Relaxed surfaces of Nb3Al2C (P4132)

Miller indices refer to the conventional cell with roughly a = 7.1 Å. A slab's termination, or an adsorbate's site, needn't be the most stable one. Unless it was free, the lattice is the bulk crystal's, which may come from another functional.

A (211) slab (32 Al, 16 C and 48 Nb atoms), relaxed in r2SCAN with the first 38 atoms held:
96
Lattice="10.0341 0 0 0 12.2893 0 0 0 26.0763" pbc="T T F"
Nb 7.121 7.317 10.93
Nb 1.254 3.22 10.954
Al 9.324 5.41 11.107
Nb 5.421 0.512 11.397
C 6.271 2.56 11.421
Al 0 7.903 11.517
Nb 4.167 3.22 11.654
Al 8.236 11.999 11.735
Al 2.509 0.87 12.145
C 2.509 4.608 12.145
Nb 6.717 4.608 12.145
Al 2.509 8.347 12.145
Nb 0.808 10.753 12.145
C 5.017 10.753 12.145
Nb 4.167 5.997 12.636
Al 8.236 9.507 12.555
Al 0 1.314 12.773
C 6.271 6.657 12.869
Nb 5.421 8.705 12.893
Al 9.324 3.807 13.183
Nb 1.254 5.997 13.336
Nb 7.121 1.9 13.36
Nb 8.376 6.657 13.569
Nb 3.359 10.753 13.617
Nb 2.104 3.22 13.827
Nb 6.271 11.413 13.851
Al 4.307 1.314 14.003
Nb 0.404 8.705 14.293
C 1.254 10.753 14.317
Al 5.017 3.807 14.413
Al 3.219 7.903 14.632
Nb 9.184 11.413 14.551
Nb 1.7 0.512 15.042
C 7.526 0.512 15.042
Al 7.526 4.251 15.042
C 0 6.657 15.042
Nb 5.825 6.657 15.042
Al 7.526 9.063 15.042
Al 9.372 11.953 7.457
Nb 6.983 10.123 7.675
Nb 1.214 1.889 7.778
Nb 8.534 2.386 7.895
Nb 3.215 6.563 8.024
Al 4.21 9.394 8.077
Nb 1.981 11.365 8.137
Nb 6.228 7.495 8.224
C 1.215 6.712 8.365
Nb 0.445 4.59 8.568
Al 4.96 11.925 8.585
Al 3.166 3.824 8.79
Nb 9.291 7.271 8.905
Al 7.611 4.96 9.039
C 7.581 8.707 9.149
Al 7.469 0.173 9.216
Nb 5.899 2.648 9.328
C 10.006 2.553 9.335
Nb 1.705 8.699 9.315
Al 3.234 1.299 9.615
Nb 9.167 10.06 9.724
Al 5.065 5.391 9.853
Nb 0.394 0.498 10.045
C 1.251 10.765 9.981
Al 4.315 7.889 10.278
Nb 6.254 10.083 10.403
Nb 2.075 6.003 10.461
Nb 3.372 10.758 10.689
Nb 8.377 2.558 10.759
Nb 9.194 1.881 15.501
Al 3.232 5.396 15.475
Al 4.993 9.526 15.643
Nb 0.404 4.596 15.692
C 1.291 2.583 15.773
Al 4.269 12.009 16.093
Nb 6.307 1.914 16.167
Nb 2.006 10.119 16.31
Nb 3.39 2.551 16.587
Nb 8.334 6.629 16.557
Nb 1.247 7.269 16.725
Nb 7.251 11.507 16.762
Al 9.285 9.412 16.982
Nb 5.505 4.64 17.137
Al 0.014 12.025 17.298
C 6.247 6.742 17.361
Nb 4.131 7.331 17.41
Al 8.301 3.81 17.469
Nb 6.551 8.776 17.744
Nb 0.808 2.527 17.803
C 2.557 8.655 17.758
C 5.157 2.674 17.855
Al 2.53 0.206 17.972
Al 2.621 4.907 17.977
Al 8.232 1.33 18.325
C 5.88 10.84 18.251
Al 0.132 5.284 18.42
Nb 3.994 10.07 18.399
Nb 5.344 0.702 18.462

A (221) slab (40 Al, 20 C and 60 Nb atoms), relaxed in r2SCAN with the first 43 atoms held:
120
Lattice="10.0341 0 0 5.0171 15.0512 0 0 0 26.162" pbc="T T F"
Al 5.017 5.254 11.016
Nb 8.376 13.783 11.046
Al 10.034 2.272 11.116
Nb 8.376 8.794 11.086
Nb 6.717 11.288 11.066
C 12.543 11.288 11.066
Al 8.236 0.363 11.194
Nb 11.288 13.109 11.237
Nb 7.121 3.089 11.256
Al 7.526 5.979 11.272
Nb 4.167 9.872 11.467
Nb 10.438 6.703 11.677
C 6.271 9.198 11.657
Al 4.307 2.982 12.12
Nb 5.825 14.633 12.248
C 10.034 14.633 12.248
Al 9.324 11.233 12.377
C 11.288 5.017 12.84
Nb 5.421 7.512 12.82
Nb 9.184 4.343 13.03
Al 12.543 8.236 13.224
Nb 12.138 11.126 13.24
Nb 6.271 1.106 13.26
Al 13.253 13.852 13.303
Nb 1.7 2.927 13.431
C 7.526 2.927 13.431
Nb 3.359 5.421 13.411
Al 5.017 11.943 13.381
Nb 3.359 0.432 13.451
Al 10.034 8.961 13.481
Nb 6.271 4.748 13.602
Al 8.236 7.052 13.559
Nb 7.121 9.779 13.621
Al 7.526 12.669 13.637
Nb 9.184 1.51 13.832
C 1.254 0.836 14.022
Nb 10.438 13.393 14.042
Al 4.307 9.671 14.485
C 5.017 6.271 14.613
Nb 10.843 6.271 14.613
Al 4.307 2.871 14.742
C 11.288 11.707 15.205
Nb 5.421 14.201 15.185
Al 9.25 4.714 7.538
Nb 5.807 1.3 7.706
Al 4.375 12.89 7.761
C 10.08 1.485 7.871
C 6.272 6.608 8.334
Nb 10.287 9.161 8.275
Al 3.22 0.526 8.479
C 2.65 4.619 8.543
Nb 4.194 6.029 8.483
Al 7.553 9.852 8.468
Nb 1.261 2.988 8.555
Nb 6.997 12.779 8.618
Al 10.007 13.639 8.633
Nb 6.739 4.629 8.713
Al 3.088 8.699 8.688
Nb 8.361 2.064 8.767
Nb 8.369 7.08 8.769
Al 4.993 10.611 8.769
Nb 11.283 6.313 8.861
Al 12.525 14.339 8.865
Nb 12.212 11.375 8.965
Nb 4.2 3.211 9.141
Nb 0.496 0.032 9.242
C 6.279 2.529 9.279
Al 9.333 11.347 9.718
Nb 5.785 8.036 9.84
C 10.094 7.929 9.905
Al 9.333 4.538 10.058
Nb 5.453 0.807 10.447
C 6.285 13.395 10.485
Nb 14.207 12.694 10.683
Al 2.518 1.556 10.817
Nb 2.133 4.467 10.873
Al 3.228 7.191 10.905
Nb 11.285 9.479 10.934
Nb 9.189 11.03 15.371
Nb 7.117 2.741 15.603
Nb 6.261 7.78 15.614
Al 12.578 14.948 15.59
Al 8.233 5.496 15.672
Al 5.024 0.593 15.813
Al 10.036 3.559 15.759
Nb 3.362 7.125 15.822
C 7.489 9.634 15.79
Nb 11.732 9.62 15.797
Nb 13.374 12.108 15.776
Nb 6.278 11.453 15.934
Nb 2.134 1.393 16.015
Al 2.529 4.318 16.004
Al 8.259 13.711 15.955
Nb 9.168 8.23 16.192
C 11.271 7.528 16.402
Nb 5.503 5.034 16.486
C 5.042 12.947 16.937
Al 9.336 1.321 17.044
Nb 10.831 12.902 17.028
Al 4.301 9.552 17.132
Nb 10.513 5.79 17.453
Nb 4.237 2.645 17.632
C 6.248 3.335 17.704
Nb 8.262 3.841 17.949
Nb 7.194 9.501 17.869
Nb 6.329 14.444 17.924
Al 7.617 6.604 17.962
Nb 6.697 1.238 18.066
Al 10.021 10.229 18.08
Nb 13.401 13.784 18.066
Nb 1.314 2.993 18.204
Al 5.039 7.327 18.237
Nb 12.094 8.133 18.217
Al 8.156 12.177 18.158
C 2.543 1.283 18.331
Al 3.14 5.357 18.348
Nb 9.194 14.947 18.349
Al 12.545 11.045 18.402
Nb 5.295 11.71 18.577
C 11.314 14.305 18.567

A (311) slab (40 Al, 20 C and 60 Nb atoms), relaxed in r2SCAN with the first 43 atoms held:
120
Lattice="10.0341 0 0 5.0171 16.6397 0 0 0 25.1414" pbc="T T F"
C 1.254 1.891 10.644
C 6.271 10.211 10.644
C 5.017 14.371 10.644
Nb 10.843 14.371 10.644
Al 4.307 4.752 10.831
Al 8.236 13.072 10.831
Nb 9.184 2.5 10.989
Nb 2.104 6.66 10.989
Nb 11.288 9.48 10.989
Nb 5.421 12.224 11.024
Al 7.526 0.1 11.063
Nb 8.376 10.089 11.334
Nb 1.7 3.782 11.714
C 7.526 3.782 11.714
Al 5.017 7.135 11.669
Al 5.017 0.428 11.759
Nb 13.393 14.114 12.094
Nb 2.104 0.903 12.439
Nb 9.184 5.063 12.439
Al 7.526 7.463 12.365
Nb 10.438 11.98 12.403
Nb 6.271 14.724 12.439
Al 4.307 2.811 12.597
Al 13.253 11.131 12.597
C 11.288 5.673 12.783
Nb 5.825 9.833 12.783
C 10.034 9.833 12.783
C 11.288 13.993 12.783
Al 9.324 0.214 12.97
Al 3.219 8.534 12.97
Nb 7.121 2.122 13.128
Nb 6.271 4.941 13.128
Nb 9.184 14.602 13.128
Nb 10.438 7.685 13.164
Al 7.526 12.202 13.202
Nb 3.359 5.551 13.473
Al 10.034 2.597 13.808
Al 5.017 12.53 13.898
C 7.526 15.883 13.853
Nb 11.734 15.883 13.853
Nb 8.376 9.576 14.233
Al 2.509 2.925 14.504
Nb 5.421 7.442 14.542
Al 4.948 9.483 7.631
Al 5.163 16.343 7.552
C 7.501 12.846 7.73
Nb 11.621 12.918 7.719
Nb 8.206 6.351 8.002
Al 7.653 16.593 8.06
Al 4.254 11.981 8.243
Nb 9.083 13.984 8.217
Al 8.188 3.581 8.304
Nb 5.422 4.229 8.271
Nb 12.21 9.939 8.288
C 6.226 6.408 8.397
Nb 11.246 7.22 8.378
C 11.242 14.741 8.379
C 5.173 2.187 8.543
Al 9.254 9.138 8.521
Nb 0.826 2.286 8.633
Al 8.29 0.966 8.739
Al 2.603 4.657 8.821
Nb 7.012 11.186 8.782
Nb 5.491 0.093 8.923
Nb 4.229 7.03 8.891
Nb 6.255 14.087 8.911
Nb 13.361 14.656 9.175
Al 10.006 11.568 9.47
Al 10.076 4.94 9.615
C 2.541 8.306 9.571
Nb 6.689 8.286 9.587
Nb 3.388 2.037 9.835
Al 12.512 11.998 10.221
Nb 7.099 5.433 10.325
Nb 4.158 9.588 10.346
Nb 5.413 16.532 10.349
Nb 6.301 2.58 10.367
Al 8.251 15.679 10.444
Al 9.317 7.344 10.453
Nb 4.18 0.514 14.557
Nb 11.267 10.187 14.615
Nb 12.148 12.988 14.58
Al 8.244 6.625 14.763
Al 14.319 14.921 14.753
C 6.314 1.161 14.923
Nb 10.804 5.288 14.887
C 4.941 5.311 14.986
C 6.252 9.437 14.972
Al 8.247 4.004 15.091
Al 9.323 12.332 15.124
Nb 1.292 0.444 15.189
Nb 7.082 14.223 15.245
Nb 4.15 10.084 15.291
Nb 5.444 3.165 15.354
Al 2.482 7.676 15.364
Nb 8.41 0.988 15.754
Nb 6.715 11.375 15.919
Al 10.08 14.715 15.957
Al 9.95 8.092 16.085
C 12.61 11.33 16.08
Nb 3.146 5.064 16.396
Nb 10.509 2.897 16.623
Nb 6.319 5.657 16.562
Nb 7.054 8.435 16.648
Nb 4.254 12.712 16.601
Al 3.312 2.15 16.841
Al 12.626 15.003 16.754
Nb 5.855 0.697 16.869
C 10.207 0.842 17.05
Al 9.218 10.499 17.039
C 11.127 5.015 17.061
Al 4.361 7.752 17.242
Nb 11.268 12.368 17.212
C 6.226 13.188 17.169
Al 8.197 16.134 17.237
Nb 9.221 5.567 17.267
Nb 12.042 9.698 17.315
Nb 5.418 15.455 17.279
Al 7.625 3.201 17.45
Nb 8.191 13.332 17.567

A (311) slab (40 Al, 20 C and 60 Nb atoms), relaxed in r2SCAN with the first 44 atoms held:
120
Lattice="10.0341 0 0 5.0171 16.6397 0 0 0 25.5669" pbc="T T F"
Al 4.307 4.752 10.831
Al 8.236 13.072 10.831
Nb 9.184 2.5 10.989
Nb 2.104 6.66 10.989
Nb 11.288 9.48 10.989
Nb 5.421 12.224 11.024
Al 7.526 0.1 11.063
Nb 8.376 10.089 11.334
Nb 1.7 3.782 11.714
C 7.526 3.782 11.714
Al 5.017 7.135 11.669
Al 5.017 0.428 11.759
Nb 13.393 14.114 12.094
Nb 2.104 0.903 12.439
Nb 9.184 5.063 12.439
Al 7.526 7.463 12.365
Nb 10.438 11.98 12.403
Nb 6.271 14.724 12.439
Al 4.307 2.811 12.597
Al 13.253 11.131 12.597
C 11.288 5.673 12.783
Nb 5.825 9.833 12.783
C 10.034 9.833 12.783
C 11.288 13.993 12.783
Al 9.324 0.214 12.97
Al 3.219 8.534 12.97
Nb 7.121 2.122 13.128
Nb 6.271 4.941 13.128
Nb 9.184 14.602 13.128
Nb 10.438 7.685 13.164
Al 7.526 12.202 13.202
Nb 3.359 5.551 13.473
Al 10.034 2.597 13.808
Al 5.017 12.53 13.898
C 7.526 15.883 13.853
Nb 11.734 15.883 13.853
Nb 8.376 9.576 14.233
Al 2.509 2.925 14.504
Nb 5.421 7.442 14.542
Nb 4.167 0.525 14.578
Nb 11.288 10.186 14.578
Nb 12.138 13.005 14.578
Al 8.236 6.593 14.736
Al 14.341 14.913 14.736
Al 5.143 16.268 7.574
Nb 8.195 6.364 8.001
Al 7.664 16.529 8.033
Al 8.205 3.578 8.314
Nb 5.429 4.221 8.287
Nb 12.067 9.964 8.259
Al 4.369 11.9 8.322
Nb 9.239 14.106 8.299
C 6.225 6.485 8.4
Nb 11.271 7.304 8.363
C 5.179 2.196 8.498
Al 9.225 9.182 8.537
C 11.151 14.651 8.533
Nb 0.82 2.266 8.645
Al 8.271 0.937 8.716
Al 2.603 4.663 8.813
Nb 5.465 0.136 8.936
Nb 7.059 11.238 8.925
Nb 4.255 6.962 8.967
Nb 6.291 14.065 8.982
Nb 13.226 14.649 9.118
C 2.576 8.337 9.508
Al 9.947 11.585 9.5
Al 10.084 4.948 9.599
Nb 6.721 8.295 9.652
Nb 3.408 2.04 9.823
Al 12.52 12.003 10.196
Nb 7.09 5.443 10.321
Nb 4.157 9.587 10.286
Nb 5.388 16.489 10.344
Nb 6.313 2.583 10.362
Al 9.326 7.337 10.444
Al 8.229 15.68 10.453
C 1.294 1.859 10.622
C 6.259 10.228 10.602
C 4.943 14.327 10.596
Nb 10.785 14.382 10.685
C 6.308 1.142 14.935
C 4.953 5.311 14.923
Nb 10.821 5.305 14.924
C 6.253 9.457 14.964
Al 8.244 3.987 15.123
Al 9.325 12.334 15.114
Nb 1.292 0.448 15.2
Nb 5.412 3.136 15.215
Nb 7.081 14.231 15.239
Al 2.458 7.657 15.319
Nb 4.163 10.08 15.302
Nb 8.419 0.984 15.736
Nb 6.726 11.401 15.908
Al 10.075 14.726 15.951
Al 9.982 8.088 16.072
C 12.605 11.334 16.111
Nb 3.29 4.99 16.396
Nb 6.224 5.582 16.639
Nb 4.26 12.72 16.585
Nb 10.511 2.942 16.65
Nb 7.011 8.46 16.745
Al 3.266 2.056 16.831
Al 12.637 15.012 16.751
Nb 5.842 0.745 16.929
C 10.195 0.846 17.035
Al 9.232 10.532 17.052
C 11.221 4.928 17.208
Nb 11.243 12.45 17.184
C 6.226 13.213 17.163
Nb 9.067 5.666 17.345
Al 4.197 7.727 17.289
Nb 12.064 9.633 17.252
Nb 5.432 15.451 17.287
Al 8.193 16.081 17.251
Al 7.645 3.075 17.507
Nb 8.201 13.303 17.572
C 7.494 6.819 17.824
Nb 11.607 6.778 17.831
Al 5.15 3.327 18.01
